Relaxed structures from a DFT study of the etch step Cl2(g) → Cl (on 1 Al and 1 N) + Cl (on 1 Al) (Cl2 breaking its Cl-Cl bond) on bare AlN(10-10)

They can include metastable forms and reference structures, such as a clean host or a free molecule. Learned potentials proposed many of the starting structures, and made any amorphous part.

A slab (Al48Cl2N48), relaxed in r2SCAN+rVV10 with the first 48 atoms held:
98
Lattice="10.556 0 0 -4.6852 8.7729 0 0 0 25" pbc="T T F"
N 8.3 0.931 6.001
N 0.482 2.393 6
N 3.22 3.856 6
N 5.958 5.318 6
N -1.861 6.78 6
N 0.877 8.242 6
Al 1.306 0.851 6.201
Al 4.044 2.313 6.201
Al 6.782 3.775 6.202
Al -1.037 5.237 6.201
Al 1.701 6.699 6.201
Al 4.439 8.161 6.201
Al 6.656 0.716 6.763
N 3.024 0.928 6.84
Al -1.162 2.178 6.763
N 5.762 2.39 6.84
Al 1.576 3.64 6.763
N -2.057 3.853 6.84
Al 4.313 5.102 6.763
N 0.681 5.315 6.84
Al -3.505 6.564 6.763
N 3.419 6.777 6.84
Al -0.767 8.026 6.763
N -4.399 8.239 6.84
N 6.92 0.221 8.64
N -0.898 1.683 8.64
N 1.84 3.146 8.64
N 4.577 4.608 8.64
N -3.241 6.07 8.64
N -0.503 7.532 8.64
Al -0.009 0.019 8.68
Al 2.728 1.482 8.68
Al 5.466 2.944 8.681
Al -2.352 4.406 8.681
Al 0.386 5.868 8.68
Al 3.124 7.33 8.68
Al 5.277 0.003 9.512
N 1.644 0.218 9.535
Al 8.015 1.465 9.512
N 4.381 1.68 9.535
Al 0.197 2.927 9.512
N 7.119 3.143 9.536
Al 2.934 4.389 9.512
N -0.699 4.605 9.535
Al 5.673 5.851 9.512
N 2.039 6.067 9.535
Al -2.146 7.314 9.512
N 4.777 7.529 9.535
Al 1.367 0.736 11.342
N 8.29 0.948 11.325
Al 4.108 2.197 11.343
N 0.472 2.412 11.324
Al 6.841 3.659 11.345
N 3.212 3.873 11.325
Al -0.975 5.122 11.345
N 5.947 5.338 11.324
Al 1.764 6.586 11.345
N -1.871 6.799 11.321
Al 4.499 8.043 11.343
N 0.866 8.262 11.323
Al 6.636 0.749 12.183
N 3.008 0.951 12.217
Al 9.372 2.215 12.175
N 5.747 2.413 12.218
Al 1.557 3.679 12.175
N 8.485 3.875 12.21
Al 4.297 5.137 12.183
N 0.671 5.339 12.21
Al -3.518 6.596 12.186
N 3.408 6.801 12.218
Al -0.786 8.055 12.186
N -4.41 8.264 12.216
N 6.934 0.195 14.023
N -0.885 1.66 14.021
N 1.851 3.121 14.021
N 4.591 4.581 14.023
N 7.324 6.04 14.009
N -0.483 7.508 14.008
Al 2.775 1.471 14.066
Al 5.486 2.907 14.098
Al 8.213 4.369 14.085
Al 0.411 5.839 14.084
Al 3.143 7.293 14.098
Al 5.844 8.747 14.066
Al 0.126 3.06 14.647
Al 5.218 0.107 14.675
Al 7.952 1.58 14.666
Al 2.874 4.506 14.666
Al 5.619 5.959 14.674
Al -2.161 7.343 14.734
N 1.664 0.18 14.769
N -0.697 4.6 14.832
N 4.394 1.656 14.86
N 7.129 3.121 14.852
N 2.05 6.047 14.852
N 4.789 7.504 14.86
Cl -2.554 8.084 16.814
Cl -1.919 6.903 18.612
